Relaxed structures from a DFT study of interstitial H near the interface of amorphous Al2O3 on amorphous InGaZnO4

They can include metastable forms and reference structures, such as a clean host or a free molecule. Learned potentials proposed many of the starting structures, and made any amorphous part.

A periodic cell (Al52Ga20HIn20O158Zn20, charge -1), relaxed in r2SCAN:
271
Lattice="11 0 0 0 11 0 0 0 25.6374" pbc="T T T"
O 7.603 9.512 0.219
Ga 8.382 3.819 0.297
O 0.281 9.916 0.268
In 2.658 3.962 0.449
Zn 3.544 0.542 0.633
Zn 6.879 0.228 0.689
O 5.745 7.282 0.688
Ga 5.745 5.37 1.081
In 3.612 7.552 1.052
O 1.424 7.718 1.126
In 9.413 9.09 1.075
O 5.839 3.244 1.199
O 8.972 5.388 1.195
In 10.97 6.147 1.17
O 3.885 5.423 1.268
O 3.078 2.216 1.617
O 9.111 2.707 1.614
Zn 0.025 2.904 1.619
O 3.355 9.841 1.601
O 0.409 0.976 1.744
Zn 1.48 9.646 1.849
O 0.941 4.487 2.2
O 5.834 0.29 2.388
O 8.816 10.597 2.508
Ga 5.835 2.128 2.585
O 9.669 7.586 2.577
O 6.396 5.579 2.889
Zn 8.479 5.855 3.03
Ga 10.389 0.317 3.105
O 4.299 7.716 3.088
Ga 2.854 2.038 3.417
Zn 8.869 2.899 3.498
O 0.435 9.749 3.524
In 4.294 9.894 3.487
O 1.061 6.733 3.738
O 7.184 2.096 3.846
O 4.607 2.687 3.89
Zn 4.996 4.694 3.976
Ga 1.346 4.883 3.98
Ga 10.76 8.013 4.004
In 7.398 10.921 4.148
O 2.928 0.377 4.152
O 9.375 4.539 4.316
Zn 2.884 7.134 4.268
In 6.034 7.326 4.296
O 1.66 3.012 4.38
O 10.12 1.471 4.514
O 6.041 9.387 4.476
O 3.216 5.198 4.569
O 7.933 6.881 5.012
O 2.97 8.843 5.144
Zn 1.636 10.221 5.052
Ga 5.712 2.415 5.511
O 6.166 4.225 5.55
O 8.768 10.061 5.518
Zn 0.105 2.969 5.655
O 10.656 8.129 5.81
O 0.854 4.906 5.907
O 6.583 0.886 5.954
In 8.268 4.971 5.995
O 5.068 6.827 6.134
In 2.79 4.027 6.372
In 9.776 0.549 6.514
O 4.138 2.314 6.595
In 8.661 8.229 6.613
O 0.831 10.741 6.746
Zn 0.279 6.521 6.75
In 3.874 8.284 6.948
O 9.711 2.633 7.048
Zn 2.725 0.925 7.115
O 1.48 2.518 7.18
O 4.139 10.389 7.322
Zn 5.636 5.383 7.378
O 9.395 6.29 7.41
O 1.736 7.664 7.625
In 6.346 10.812 7.68
O 7.414 4.42 7.823
O 7.03 8.8 7.815
Ga 0.797 9.273 7.899
O 3.983 4.498 8.032
O 8.425 0.405 8.166
In 8.073 2.543 8.539
Ga 4.394 2.705 8.564
O 6.059 1.871 8.662
O 10.108 9.036 8.652
In 0.229 3.039 8.804
O 3.31 1.159 9.121
Zn 8.529 5.504 9.053
O 4.184 8.311 9.056
Ga 3.86 10.205 9.227
O 5.917 6.101 9.267
O 1.94 9.749 9.35
O 10.929 1.1 9.533
Zn 2.24 7.579 9.588
O 9.428 3.798 9.668
In 6.295 8.133 9.673
O 5.682 10.378 9.817
O 1.665 3.896 10.018
In 9.344 10.913 10.023
Zn 1.628 0.504 10.113
O 8.309 7.057 10.247
Ga 9.977 7.897 10.173
Ga 4.683 5.271 10.334
O 4.51 3.408 10.389
O 0.475 6.908 10.396
Zn 6.091 1.247 10.567
O 8.045 1.494 10.598
O 3.195 6.388 10.759
Ga 2.851 3.001 11.2
O 9.748 9.36 11.341
In 1.165 5.306 11.625
O 2.156 1.388 11.695
In 9.182 2.817 11.749
O 3.382 9.332 11.816
O 5.434 5.904 12.011
Zn 7.53 6.265 11.992
Ga 4.223 7.487 11.965
O 5.896 8.463 11.953
O 5.189 1.204 12.238
O 10.955 3.629 12.284
O 8.117 4.514 12.395
Zn 4.988 10.305 12.4
O 2.81 4.226 12.547
O 10.093 1.014 12.769
Ga 0.916 1.238 13.037
O 8.304 7.744 13.227
Ga 9.79 8.95 13.16
Ga 2.28 9.076 13.31
Zn 4.334 4.889 13.426
O 0.532 8.257 13.434
O 3.255 7.312 13.491
O 0.51 5.606 13.645
Ga 5.905 2.022 13.685
O 7.76 2.154 13.744
Ga 6.688 8.419 13.772
O 1.547 10.726 13.881
O 5.861 3.831 14.013
Al 0.055 3.966 14.087
Al 7.746 4.032 14.052
O 6.246 10.175 14.053
O 0.985 2.475 14.341
Al 0.615 6.966 14.673
O 9.492 9.911 14.679
In 9.282 1.044 14.809
O 9.418 3.736 14.848
O 7.477 5.56 15.016
O 3.134 9.207 15.076
O 5.725 7.566 15.195
O 4.123 5.666 15.343
Al 3.646 7.478 15.314
O 5.284 1.425 15.36
Al 1.972 10.42 15.619
O 1.975 6.749 15.723
O 10.204 7.217 15.68
Al 6.163 10.911 15.665
O 3.064 3.381 15.832
Al 5.832 5.63 15.798
Al 1.404 2.496 16.085
O 0.659 4.249 16.052
Al 2.441 5.027 16.085
Al 8.623 6.47 16.073
O 7.785 0.319 16.227
Al 9.84 8.957 16.189
O 2.249 0.973 16.304
O 0.524 9.63 16.345
Al 4.579 2.727 16.417
O 8.159 8.222 16.362
O 10.539 1.855 16.48
Al 9.796 3.54 16.682
O 5.507 9.704 16.748
O 5.747 4.055 16.762
Al 6.479 8.172 16.904
O 8.91 5.1 17.189
O 8.058 2.766 17.287
O 6.648 6.338 17.34
O 3.959 7.626 17.291
Al 7.264 4.285 17.646
O 2.762 10.14 17.695
Al 7.849 1.11 17.824
O 4.275 1.911 17.931
O 2.504 5.183 17.859
Al 4.212 9.271 17.857
Al 2.631 1.025 18.143
O 1.533 2.559 18.052
Al 1.034 9.556 18.051
Al 2.747 6.838 18.355
O 10.177 9.044 18.42
O 10.305 3.48 18.507
O 1.381 7.913 18.541
O 6.397 0.456 18.61
O 9.347 0.697 18.648
Al 10.866 1.747 18.606
Al 1.156 4.266 18.672
O 6.654 8.446 18.68
O 0.877 0.174 18.806
O 0.11 5.702 18.917
Al 7.188 6.764 19.131
Al 10.694 7.403 19.227
O 7.456 4.733 19.348
Al 9.437 5.007 19.251
O 8.934 6.816 19.289
Al 5.075 1.487 19.493
O 4.524 9.303 19.643
Al 9.475 10.226 19.596
Al 6.355 9.94 19.781
O 3.315 0.865 19.892
O 3.449 6.697 19.973
O 5.935 6.39 20.345
H 7.867 1.357 20.445
O 0.439 1.904 20.421
O 5.816 2.878 20.431
O 1.889 4.214 20.369
O 8.011 9.89 20.411
Al 0.959 0.192 20.692
Al 6.127 4.651 20.814
Al 4.827 7.752 20.756
O 2.044 9.752 20.838
O 5.551 0.291 20.894
O 0.109 7.502 20.947
O 9.74 4.702 20.98
Al 3.747 10.448 20.955
O 10.426 10.353 21.037
Al 2.938 5.452 21.117
Al 1.258 2.981 21.496
O 6.161 8.762 21.513
Al 6.825 1.738 21.573
O 4.378 4.602 21.742
Al 0.033 5.811 21.776
Al 1.651 8.17 21.759
O 3.587 8.26 21.997
Al 7.617 9.553 22.095
O 1.79 6.293 22.154
O 7.156 4.9 22.333
O 0.959 0.465 22.514
O 2.675 2.426 22.496
O 8.287 2.507 22.508
Al 8.886 4.258 22.529
O 0.427 3.982 22.656
Al 10.6 10.219 22.839
O 3.831 10.919 22.759
Al 4.203 3.232 22.855
O 7.215 0.106 23.029
O 5.614 2.128 23.048
O 9.793 6.045 23.023
O 9.083 9.065 22.97
Al 2.43 0.825 23.295
O 0.765 8.855 23.271
Al 5.416 0.087 23.602
Al 4.189 8.102 23.626
Al 6.565 5.817 23.735
O 5.066 6.62 23.684
Al 8.456 1.342 23.812
Al 9.296 7.492 23.787
O 9.966 0.455 24.189
O 7.604 7.199 24.224
O 5.429 9.308 24.198
O 9.359 3.903 24.348
Al 0.126 3.962 24.359
O 4.147 3.446 24.62
O 2.866 8.179 24.772
O 2.115 0.524 24.959
Al 1.065 8.425 25.016
Al 5.764 2.659 25.067
O 6.69 4.648 25.126
O 5.21 0.847 25.247
O 7.517 1.942 25.209
O 1.079 5.149 25.236
Al 6.549 8.296 25.154
O 0.569 2.564 25.332
O 10.291 7.67 25.252
Al 0.407 0.744 25.494

A periodic cell (Al52Ga20HIn20O158Zn20, charge +1), relaxed in r2SCAN:
271
Lattice="11 0 0 0 11 0 0 0 25.6374" pbc="T T T"
O 7.588 9.494 0.232
Ga 8.275 3.741 0.337
O 0.277 9.926 0.25
In 2.564 3.956 0.523
O 5.699 7.186 0.644
Zn 6.928 0.258 0.679
Zn 3.556 0.54 0.694
Ga 5.693 5.307 1.097
O 8.972 5.318 1.083
In 3.576 7.518 1.094
O 1.39 7.723 1.13
In 9.418 9.093 1.093
O 5.881 3.229 1.19
In 10.953 6.141 1.17
O 3.84 5.392 1.328
O 3.094 2.204 1.643
O 9.059 2.648 1.628
O 3.354 9.799 1.585
Zn 10.962 2.89 1.666
O 0.402 0.97 1.77
Zn 1.479 9.643 1.852
O 0.931 4.462 2.176
O 5.805 0.283 2.32
O 9.666 7.518 2.54
O 8.823 10.568 2.539
Ga 5.814 2.101 2.584
O 6.408 5.559 2.874
Zn 8.458 5.788 2.953
Ga 10.399 0.291 3.147
O 4.334 7.701 3.096
Ga 2.866 2.011 3.441
Zn 8.861 2.835 3.546
O 0.427 9.706 3.507
In 4.317 9.879 3.475
O 1.098 6.701 3.693
O 7.162 2.046 3.85
O 4.614 2.672 3.899
Zn 5.012 4.687 3.995
Ga 1.353 4.856 3.971
Ga 10.769 7.948 3.974
O 2.93 0.34 4.144
In 7.45 10.913 4.229
O 1.639 2.985 4.349
O 9.348 4.532 4.25
Zn 2.915 7.108 4.292
In 6.074 7.333 4.311
O 10.099 1.439 4.549
O 6.069 9.401 4.46
O 3.22 5.17 4.569
O 7.961 6.904 5.032
Zn 1.637 10.16 5.035
O 3.007 8.823 5.146
Ga 5.742 2.397 5.517
O 6.189 4.21 5.541
O 8.807 10.072 5.615
Zn 0.128 2.893 5.654
O 10.703 8.091 5.769
O 0.846 4.868 5.884
O 6.659 0.908 6.024
In 8.29 4.986 5.964
O 5.078 6.797 6.119
In 2.795 4.025 6.371
O 4.144 2.307 6.572
In 9.814 0.503 6.685
Zn 0.315 6.497 6.735
In 8.732 8.222 6.665
O 0.89 10.72 6.741
In 3.927 8.273 6.953
Zn 2.754 0.886 7.084
O 9.735 2.605 7.076
O 1.508 2.504 7.171
O 4.196 10.369 7.345
Zn 5.655 5.355 7.357
O 9.433 6.245 7.386
O 1.803 7.615 7.6
In 6.399 10.813 7.744
O 7.436 4.412 7.798
O 7.029 8.79 7.811
Ga 0.847 9.22 7.855
O 3.991 4.489 8.044
O 8.453 0.391 8.351
In 8.069 2.548 8.529
Ga 4.378 2.685 8.53
O 10.142 8.893 8.482
O 6.047 1.874 8.642
In 0.249 3.052 8.771
Zn 8.53 5.517 9.015
O 3.314 1.147 9.098
O 4.21 8.285 9.078
Ga 3.871 10.178 9.241
O 5.936 6.076 9.254
O 1.951 9.72 9.331
O 10.934 1.091 9.447
Zn 2.242 7.552 9.575
O 9.465 3.842 9.657
In 6.317 8.114 9.651
O 5.658 10.394 9.912
Zn 1.632 0.507 10.028
O 1.664 3.897 10.028
Ga 9.982 7.904 10.061
O 8.31 7.059 10.22
Ga 4.674 5.253 10.28
In 9.351 0.153 10.357
O 4.519 3.383 10.389
O 0.47 6.907 10.396
Zn 6.004 1.374 10.556
O 7.943 1.701 10.642
O 3.182 6.349 10.762
Ga 2.86 2.998 11.192
O 9.735 9.338 11.258
O 2.165 1.375 11.645
In 1.183 5.304 11.612
In 9.18 3.004 11.679
O 3.406 9.317 11.768
Ga 4.223 7.465 11.944
O 5.422 5.879 11.989
Zn 7.504 6.311 11.954
O 5.915 8.421 11.968
Zn 5.068 10.288 12.229
O 5.181 1.199 12.261
O 0.023 3.536 12.329
O 10.051 0.962 12.461
O 8.165 4.616 12.472
O 2.788 4.173 12.597
Ga 0.85 1.262 12.889
Ga 9.8 8.914 13.054
O 8.313 7.743 13.24
Ga 2.293 9.11 13.248
Zn 4.367 4.846 13.387
O 0.546 8.261 13.382
O 3.252 7.354 13.481
O 0.47 5.582 13.616
Ga 5.954 1.989 13.676
O 7.813 2.168 13.758
Ga 6.692 8.428 13.768
O 1.488 10.746 13.791
O 5.88 3.798 14.012
O 6.292 10.188 14.043
Al 0.032 3.947 14.114
Al 7.735 4.053 14.083
O 0.642 2.249 14.421
O 9.516 9.975 14.532
Al 0.633 6.965 14.601
In 9.379 1.096 14.711
O 9.398 3.751 14.905
O 7.458 5.574 15.061
O 3.064 9.24 15.079
O 5.732 7.607 15.228
O 4.12 5.689 15.314
Al 3.618 7.513 15.293
O 5.368 1.44 15.39
Al 1.878 10.461 15.52
O 10.212 7.255 15.591
Al 6.217 10.905 15.644
O 1.96 6.746 15.694
O 3.062 3.357 15.765
Al 5.811 5.718 15.819
O 0.686 4.213 15.979
Al 2.469 5.03 16.035
Al 8.656 6.501 16.031
Al 9.823 8.996 15.997
Al 1.401 2.486 16.074
O 7.875 0.302 16.22
O 2.229 0.963 16.292
O 8.187 8.26 16.331
O 0.449 9.703 16.344
Al 4.611 2.763 16.378
O 10.477 1.836 16.662
Al 9.769 3.557 16.714
O 5.726 4.123 16.771
O 5.54 9.757 16.791
Al 6.522 8.226 16.933
O 8.935 5.165 17.203
O 8.038 2.848 17.301
O 3.936 7.679 17.266
O 6.646 6.396 17.383
Al 7.249 4.396 17.632
Al 7.812 1.188 17.716
O 2.514 5.214 17.813
Al 4.186 9.319 17.837
O 2.736 10.194 17.776
O 4.312 1.94 17.906
O 1.588 2.604 18.04
Al 0.996 9.616 18.049
Al 2.679 1.054 18.12
Al 2.719 6.883 18.31
O 10.34 3.544 18.517
O 1.356 7.967 18.513
O 10.169 9.125 18.54
Al 10.975 1.845 18.587
O 6.486 0.548 18.653
Al 1.182 4.33 18.662
O 6.769 8.524 18.712
O 0.781 0.216 18.822
O 0.135 5.767 18.888
O 9.217 0.95 18.99
Al 9.464 5.082 19.219
Al 7.21 6.81 19.167
O 7.476 4.776 19.347
O 8.955 6.868 19.329
Al 10.713 7.454 19.257
Al 5.106 1.539 19.477
O 4.553 9.352 19.628
Al 9.483 10.195 19.724
H 8.915 1.422 19.793
Al 6.363 9.966 19.812
O 3.319 0.922 19.884
O 3.439 6.754 19.929
O 1.888 4.254 20.348
O 5.938 6.409 20.349
O 0.444 1.95 20.425
O 5.997 2.817 20.449
O 7.979 10.21 20.534
Al 0.969 0.23 20.717
Al 4.827 7.776 20.744
Al 6.149 4.645 20.803
O 2.053 9.784 20.837
O 5.548 0.37 20.87
O 9.775 4.732 20.942
Al 3.744 10.495 20.944
O 0.109 7.515 20.988
Al 2.949 5.497 21.063
O 10.438 10.405 21.116
O 6.199 8.793 21.445
Al 1.296 3.016 21.491
O 4.375 4.588 21.629
Al 6.569 1.673 21.843
Al 0.053 5.815 21.82
Al 1.66 8.204 21.781
O 3.605 8.266 22.008
O 8.272 2.325 22.213
O 1.818 6.306 22.152
Al 7.567 9.628 22.171
O 7.19 4.871 22.307
Al 8.881 4.238 22.404
O 1.001 0.516 22.525
O 2.693 2.487 22.51
O 0.429 3.998 22.642
O 3.855 10.952 22.757
Al 4.135 3.41 22.939
Al 10.611 10.274 22.909
O 6.948 0.116 23.006
O 9.052 9.098 22.997
O 5.606 2.444 23.132
O 9.772 5.971 23.08
Al 2.466 0.885 23.322
O 0.768 8.888 23.281
O 5.017 6.439 23.569
Al 4.141 7.91 23.64
Al 6.572 5.77 23.722
Al 9.269 7.484 23.782
Al 5.324 10.833 23.759
Al 8.716 1.752 23.867
O 9.998 0.548 24.189
O 9.306 3.556 24.185
O 7.57 7.182 24.197
O 5.363 9.126 24.25
Al 0.098 3.938 24.344
O 4.052 3.498 24.704
O 2.826 8.051 24.766
O 2.144 0.55 24.978
Al 5.711 2.669 25.032
Al 1.045 8.406 25.025
O 6.681 4.612 25.098
O 5.187 0.833 25.223
O 7.504 1.965 25.167
O 0.995 5.158 25.212
O 10.265 7.681 25.236
Al 6.563 8.239 25.221
O 0.56 2.582 25.363
Al 0.444 0.755 25.539

A periodic cell (Al52Ga20HIn20O158Zn20, net moment 1 μB), relaxed in r2SCAN:
271
Lattice="11 0 0 0 11 0 0 0 25.6374" pbc="T T T"
O 7.575 9.483 0.216
O 0.279 9.916 0.239
Ga 8.297 3.764 0.321
In 2.571 3.95 0.494
Zn 6.937 0.251 0.676
Zn 3.547 0.539 0.675
O 5.709 7.192 0.664
Ga 5.69 5.304 1.081
O 8.963 5.339 1.104
In 3.576 7.515 1.075
O 1.387 7.718 1.129
In 9.41 9.088 1.053
O 5.84 3.228 1.175
In 10.946 6.144 1.17
O 3.835 5.389 1.308
O 3.077 2.201 1.637
O 9.084 2.67 1.61
Zn 10.988 2.889 1.641
O 3.344 9.807 1.585
O 0.404 0.967 1.74
Zn 1.467 9.638 1.842
O 0.929 4.47 2.179
O 5.819 0.282 2.342
O 9.643 7.545 2.537
O 8.797 10.595 2.465
Ga 5.801 2.113 2.573
O 6.388 5.55 2.869
Zn 8.444 5.816 2.967
Ga 10.37 0.298 3.093
O 4.293 7.694 3.087
Ga 2.84 2.021 3.434
Zn 8.854 2.873 3.514
O 0.403 9.724 3.498
In 4.276 9.874 3.48
O 1.05 6.714 3.705
O 7.164 2.078 3.82
O 4.593 2.675 3.888
Zn 4.986 4.686 3.981
Ga 1.333 4.869 3.972
Ga 10.734 7.979 3.976
O 2.903 0.351 4.14
In 7.381 10.914 4.133
O 9.349 4.548 4.263
Zn 2.872 7.114 4.275
In 6.029 7.315 4.294
O 1.626 3 4.36
O 6.03 9.38 4.449
O 10.102 1.462 4.49
O 3.2 5.182 4.563
O 7.925 6.888 5.004
Zn 1.606 10.187 5.037
O 2.959 8.83 5.129
Ga 5.702 2.411 5.508
O 6.167 4.218 5.534
O 8.765 10.059 5.488
Zn 0.112 2.95 5.66
O 10.649 8.117 5.776
O 6.572 0.879 5.937
O 0.841 4.903 5.895
In 8.271 4.98 5.97
O 5.048 6.817 6.122
In 2.781 4.041 6.382
In 9.764 0.543 6.5
O 4.126 2.321 6.585
In 8.662 8.234 6.603
Zn 0.278 6.526 6.74
O 0.822 10.743 6.726
In 3.87 8.286 6.94
O 9.703 2.63 7.023
Zn 2.721 0.924 7.105
O 1.478 2.52 7.174
O 4.129 10.39 7.311
Zn 5.637 5.386 7.372
O 9.395 6.292 7.391
O 1.734 7.672 7.607
In 6.338 10.816 7.67
O 7.415 4.429 7.8
O 7.02 8.803 7.794
Ga 0.799 9.283 7.888
O 3.984 4.505 8.028
O 8.418 0.408 8.15
In 8.07 2.551 8.515
O 6.057 1.875 8.638
Ga 4.391 2.709 8.552
O 10.099 9.033 8.606
In 0.232 3.044 8.798
Zn 8.524 5.51 9.032
O 4.18 8.316 9.049
O 3.309 1.163 9.114
Ga 3.856 10.211 9.221
O 5.915 6.105 9.26
O 1.934 9.755 9.341
O 10.929 1.102 9.513
O 9.428 3.805 9.645
Zn 2.238 7.59 9.575
In 6.293 8.139 9.655
O 5.679 10.386 9.809
O 1.685 3.888 10.001
In 9.336 10.931 10.007
Zn 1.625 0.511 10.105
Ga 9.976 7.895 10.125
O 8.305 7.065 10.222
Ga 4.681 5.276 10.328
O 4.528 3.41 10.376
O 0.473 6.911 10.366
Zn 6.09 1.267 10.548
O 8.043 1.514 10.582
O 3.19 6.397 10.755
Ga 2.871 2.995 11.187
O 9.752 9.361 11.293
In 1.197 5.316 11.591
O 2.169 1.387 11.687
In 9.182 2.845 11.722
O 3.385 9.355 11.803
O 5.896 8.475 11.945
O 5.43 5.919 12.004
Zn 7.522 6.277 11.964
Ga 4.221 7.501 11.957
O 5.203 1.217 12.228
O 10.955 3.664 12.251
O 8.116 4.534 12.385
Zn 5.003 10.319 12.37
O 2.833 4.225 12.528
O 10.108 1.048 12.737
Ga 0.928 1.256 13.025
Ga 9.798 8.938 13.097
O 8.305 7.747 13.206
Ga 2.292 9.115 13.302
Zn 4.349 4.889 13.42
O 0.548 8.274 13.4
O 3.26 7.353 13.492
O 0.587 5.608 13.63
Ga 5.923 2.033 13.672
O 7.779 2.177 13.741
Ga 6.692 8.434 13.754
O 1.533 10.745 13.893
O 5.871 3.837 14.008
Al 0.065 3.987 14.043
Al 7.75 4.056 14.043
O 6.25 10.188 14.046
O 0.99 2.503 14.326
Al 0.654 6.982 14.634
O 9.494 9.932 14.593
In 9.306 1.065 14.769
O 9.439 3.792 14.826
O 7.474 5.578 15.024
O 3.129 9.237 15.086
O 5.743 7.607 15.207
O 4.132 5.698 15.331
Al 3.654 7.511 15.309
O 5.314 1.447 15.361
O 10.216 7.236 15.603
Al 1.958 10.439 15.631
O 1.983 6.781 15.731
Al 6.182 10.927 15.651
O 3.078 3.404 15.82
Al 5.834 5.689 15.812
Al 8.651 6.49 16.038
Al 1.417 2.52 16.069
O 0.672 4.266 16.072
Al 2.457 5.053 16.073
Al 9.841 8.975 16.062
O 7.821 0.313 16.202
O 2.257 0.997 16.299
Al 4.601 2.76 16.4
O 8.195 8.244 16.351
O 0.484 9.663 16.361
O 10.545 1.871 16.462
Al 9.828 3.573 16.649
O 5.751 4.1 16.763
O 5.537 9.749 16.781
Al 6.521 8.219 16.92
O 8.08 2.802 17.217
O 8.931 5.141 17.183
O 3.97 7.662 17.285
O 6.653 6.392 17.353
Al 7.285 4.315 17.611
O 2.743 10.162 17.692
Al 7.896 1.147 17.762
O 2.527 5.21 17.848
Al 4.202 9.308 17.841
O 4.3 1.938 17.919
Al 2.642 1.052 18.135
O 1.547 2.58 18.05
Al 1.001 9.58 18.071
Al 2.745 6.874 18.327
O 10.32 3.507 18.485
O 10.195 9.081 18.539
O 6.48 0.532 18.635
Al 10.893 1.78 18.608
Al 1.159 4.303 18.63
O 1.384 7.944 18.557
O 9.347 0.763 18.694
O 6.747 8.504 18.704
O 0.883 0.203 18.82
O 0.119 5.743 18.882
Al 7.205 6.786 19.135
Al 9.458 5.042 19.204
O 7.46 4.744 19.321
O 8.944 6.831 19.321
Al 10.701 7.432 19.262
Al 5.115 1.519 19.466
O 4.554 9.347 19.63
Al 9.481 10.278 19.641
Al 6.383 9.973 19.782
O 3.338 0.894 19.883
H 8.263 2.29 19.935
O 3.459 6.741 19.945
O 1.872 4.246 20.342
O 5.95 6.397 20.342
O 0.439 1.919 20.431
O 5.951 2.819 20.464
O 7.995 10.177 20.503
Al 0.972 0.205 20.706
Al 4.843 7.768 20.739
Al 6.146 4.636 20.786
O 2.068 9.763 20.847
O 5.572 0.359 20.872
O 9.767 4.711 20.938
Al 3.758 10.479 20.941
O 0.106 7.481 20.994
Al 2.943 5.479 21.058
O 10.445 10.369 21.072
Al 1.287 2.999 21.47
O 6.2 8.783 21.458
O 4.373 4.59 21.645
Al 6.595 1.667 21.819
Al 0.052 5.788 21.805
Al 1.662 8.178 21.769
O 3.612 8.242 22.007
Al 7.588 9.622 22.133
O 1.819 6.283 22.157
O 8.257 2.357 22.281
O 7.185 4.865 22.3
Al 8.873 4.21 22.397
O 0.995 0.48 22.524
O 2.688 2.463 22.495
O 0.426 3.974 22.637
O 3.866 10.937 22.754
Al 4.139 3.376 22.915
Al 10.607 10.249 22.864
O 6.981 0.105 23.004
O 9.058 9.085 22.987
O 5.607 2.403 23.129
O 9.78 5.946 23.083
Al 2.466 0.859 23.301
O 0.764 8.864 23.272
O 5.025 6.443 23.619
Al 4.144 7.911 23.635
Al 6.578 5.761 23.713
Al 5.346 10.832 23.741
Al 9.277 7.469 23.761
Al 8.71 1.735 23.892
O 10.001 0.537 24.19
O 9.315 3.554 24.222
O 7.58 7.168 24.194
Al 0.102 3.938 24.335
O 5.357 9.127 24.252
O 4.055 3.48 24.684
O 2.826 8.051 24.764
O 2.147 0.534 24.961
Al 5.71 2.649 25.023
Al 1.043 8.398 25.011
O 6.694 4.61 25.1
O 5.193 0.814 25.228
O 7.5 1.954 25.191
O 0.992 5.157 25.215
O 10.265 7.667 25.227
Al 6.557 8.224 25.202
O 0.59 2.58 25.346
Al 0.444 0.746 25.505
